Relaxed crystal structures

Li3NdTe3 (R-3), relaxed in r2SCAN+rVV10:
{"group": "R-3", "cell": {"a": 7.925, "c": 22.046}, "sites": [["Li", "18f", 0.0056, 0.3185, 0.1224], ["Nd", "6c", 0, 0, 0.3341], ["Te", "18f", 0.0029, 0.3507, 0.9167]]}

Ge3TeSe2 (Cm), relaxed in r2SCAN+rVV10:
{"group": "Cm", "cell": {"a": 6.939, "b": 11.98, "c": 4.221, "beta": 122.7}, "sites": [["Ge", "2a", 0, 0, 0], ["Ge", "4b", 0.0322, 0.3261, 0.0091], ["Te", "2a", 0.4864, 0, 0.4079], ["Se", "4b", 0.4762, 0.3361, 0.3849]]}
